Relaxed structures: Cmcm SrSn(010) on I-42d SiO2(101)

2 cells of SrSn(010) on 2 of SiO2(101), with [100] along [010]; the film is strained by −2.4% and −3.6% in the plane and +1.6% along its normal. The learned potential PET-MAD placed the film on the substrate, for up to three pairs of terminations. DFT then relaxed up to 6 Å on each side of the interface, with the rest of the substrate held and the rest of the film rigid, and the same atoms of each slab alone.

The interface (40 O, 20 Si, 8 Sn and 8 Sr atoms), relaxed in r2SCAN+rVV10:
76
Lattice="4.8856 0 0 0 8.7825 0 0 0 44.8" pbc="T T F"
O 2.975 2.514 7.079
Si 2.403 2.222 8.471
O 1.163 1.141 8.649
O 3.547 5.538 8.681
Si 4.617 6.591 9.134
O 4.251 8.094 9.169
O 1.742 3.575 9.257
O 1.177 6.148 9.506
Si 4.835 0.843 9.628
O 3.536 1.757 9.617
Si 2.328 4.968 9.646
O 0.502 0.658 11.139
O 2.955 5.136 11.126
Si 0 0.629 12.673
O 1.221 3.969 12.742
Si 2.443 5.02 12.673
O 3.664 8.36 12.742
O 4.359 2.066 13.18
O 1.916 6.458 13.18
O 1.221 0.164 13.618
O 3.664 4.555 13.618
Si 0 3.504 13.688
Si 2.443 7.895 13.688
O 0.527 3.425 15.21
O 2.97 7.816 15.21
Si 0 3.347 16.733
Si 2.443 7.738 16.733
O 3.664 2.295 16.802
O 1.221 6.687 16.802
O 1.916 0.393 17.24
O 4.359 4.784 17.24
Si 2.443 1.831 17.748
O 1.221 2.882 17.678
Si 0 6.222 17.748
O 3.664 7.273 17.678
O 2.97 1.752 19.27
O 0.527 6.143 19.27
Si 2.443 1.673 20.793
Si 0 6.065 20.793
O 1.221 0.622 20.862
O 3.664 5.013 20.862
O 1.916 3.111 21.3
O 4.359 7.502 21.3
O 1.217 5.607 21.727
Si 0.005 0.142 21.819
O 3.67 1.203 21.75
Si 2.438 4.564 21.798
O 2.975 4.629 23.316
O 0.526 8.709 23.339
O 0.995 3.457 24.467
Si 2.324 4.352 24.765
Si 0.078 8.609 24.885
O 3.789 7.521 25.139
O 4.441 1.285 25.336
Si 4.876 2.836 25.609
O 3.483 3.665 25.646
O 1.906 5.707 25.602
O 1.361 8.27 25.849
Si 2.556 7.141 26.177
O 0.795 2.925 26.962
Sr 0.993 0.883 28.179
Sr 0.986 4.874 28.251
Sn 3.52 7.291 28.799
Sn 3.378 2.839 29.396
Sn 3.294 5.171 30.988
Sn 3.287 0.613 31.104
Sr 0.885 7.277 31.743
Sr 0.876 2.885 31.836
Sr 3.309 0.686 34.528
Sr 3.309 5.078 34.528
Sn 0.866 2.883 35.277
Sn 0.866 7.274 35.277
Sn 0.866 0.69 37.23
Sn 0.866 5.081 37.23
Sr 3.312 2.884 37.813
Sr 3.312 7.275 37.813

The strained slab of Cmcm SrSn(010) alone (8 Sn and 8 Sr atoms), relaxed in r2SCAN+rVV10:
16
Lattice="4.8856 0 0 0 8.7825 0 0 0 22.4" pbc="T T F"
Sr 0.871 0.659 6.498
Sr 0.871 5.051 6.498
Sn 3.314 2.855 7.13
Sn 3.314 7.246 7.13
Sn 3.313 0.659 9.079
Sn 3.313 5.05 9.079
Sr 0.87 2.854 9.841
Sr 0.87 7.245 9.841
Sr 3.312 0.653 12.558
Sr 3.312 5.044 12.558
Sn 0.868 2.849 13.307
Sn 0.868 7.24 13.307
Sn 0.869 0.656 15.259
Sn 0.869 5.047 15.259
Sr 3.315 2.85 15.843
Sr 3.315 7.242 15.843

The interface (40 O, 20 Si, 8 Sn and 8 Sr atoms), relaxed in r2SCAN+rVV10:
76
Lattice="4.8856 0 0 0 8.7825 0 0 0 46.08" pbc="T T F"
O 3.47 1.858 6.839
Si 2.911 1.29 8.134
O 1.534 0.347 8.152
O 3.865 0.23 9.03
Si 0.498 8.667 9.222
O 2.578 2.36 9.395
O 0.556 7.126 9.736
O 0.921 0.889 10.83
Si 2.224 2.092 10.902
O 3.499 5.453 10.911
Si 4.723 6.504 11.065
O 1.781 3.452 11.634
O 4.134 7.805 11.847
O 3.388 1.499 11.853
O 1.038 5.882 11.924
Si 4.638 0.527 12.037
Si 2.342 4.955 11.953
O 0.527 0.708 13.433
O 2.97 5.099 13.433
Si 0 0.629 14.955
O 1.221 3.969 15.025
Si 2.443 5.02 14.955
O 3.664 8.36 15.025
O 4.359 2.066 15.463
O 1.916 6.458 15.463
O 1.221 0.164 15.901
O 3.664 4.555 15.901
Si 0 3.504 15.97
Si 2.443 7.895 15.97
O 0.527 3.425 17.493
O 2.97 7.816 17.493
Si 0 3.347 19.015
Si 2.443 7.738 19.015
O 3.664 2.295 19.084
O 1.221 6.687 19.084
O 1.916 0.393 19.523
O 4.359 4.784 19.523
Si 2.443 1.831 20.03
O 1.221 2.882 19.961
Si 0 6.222 20.03
O 3.664 7.273 19.961
O 2.97 1.752 21.552
O 0.527 6.143 21.552
Si 2.343 1.686 23.039
O 1.054 0.719 23.067
Si 0.116 6.054 23.123
O 3.827 4.957 23.231
O 1.904 3.167 23.477
O 4.452 7.464 23.691
O 3.486 1.113 24.005
O 1.407 5.655 24.006
Si 4.808 0.199 24.105
Si 2.546 4.508 24.111
O 0.407 0.321 25.641
O 3.031 4.254 25.625
O 1.117 2.732 26.502
Si 0.226 1.427 26.841
O 3.525 1.893 26.907
Si 2.603 3.344 26.947
O 0.555 0.742 28.258
Sr 2.891 0.736 29.07
Sr 2.865 4.996 29.614
Sn 0.421 7.203 30.648
Sn 0.418 2.871 30.716
Sn 0.411 0.628 32.511
Sn 0.409 5.056 32.639
Sr 2.852 2.822 33.2
Sr 2.853 7.244 33.185
Sr 0.407 0.636 36.006
Sr 0.407 5.027 36.006
Sn 2.848 2.832 36.756
Sn 2.848 7.224 36.756
Sn 2.849 0.639 38.708
Sn 2.849 5.03 38.708
Sr 0.409 2.834 39.291
Sr 0.409 7.225 39.291
